Relaxed structures from a DFT study of a free-standing 0.56 nm diameter [111] nanowire of RuSi (Pm-3m); 10 atoms per repeat

They can include metastable forms, forms that only their symmetry keeps from distorting, and reference structures, such as a clean host or a free molecule. Many lattices were held, and may come from another functional.

A wire (5 Ru and 5 Si atoms), relaxed in PBEsol:
10
Lattice="5.0503 0 0 0 16 0 0 -8 13.8564" pbc="T F F"
Ru 0.001 4 5.85
Si 2.526 4 6.048
Ru 3.038 1.82 6.157
Ru 2.012 6.179 6.157
Si 0.485 1.728 6.341
Si 4.565 6.272 6.341
Si 3.868 2.678 8.084
Ru 1.3 3.007 8.11
Ru 3.749 4.993 8.11
Si 1.181 5.323 8.085

A wire (5 Ru and 5 Si atoms), relaxed in r2SCAN:
10
Lattice="5.0503 0 0 0 16 0 0 -8 13.8564" pbc="T F F"
Ru 0.002 4 5.839
Ru 3.001 1.812 6.146
Si 2.528 4.002 6.065
Ru 2.048 6.191 6.149
Si 0.442 1.718 6.36
Si 4.606 6.282 6.36
Si 3.853 2.672 8.069
Ru 1.287 3.011 8.112
Ru 3.763 4.987 8.112
Si 1.197 5.326 8.069

A wire (5 Ru and 5 Si atoms, net moment 1.2 μB), relaxed in r2SCAN:
10
Lattice="5.0503 0 0 0 16 0 0 -8 13.8564" pbc="T F F"
Ru 0.003 4.001 5.812
Ru 3.021 1.811 6.135
Si 2.529 4.002 6.103
Ru 2.028 6.192 6.139
Si 0.465 1.732 6.358
Si 4.583 6.268 6.359
Si 3.86 2.671 8.068
Ru 1.302 3.011 8.119
Ru 3.748 4.986 8.12
Si 1.189 5.326 8.068
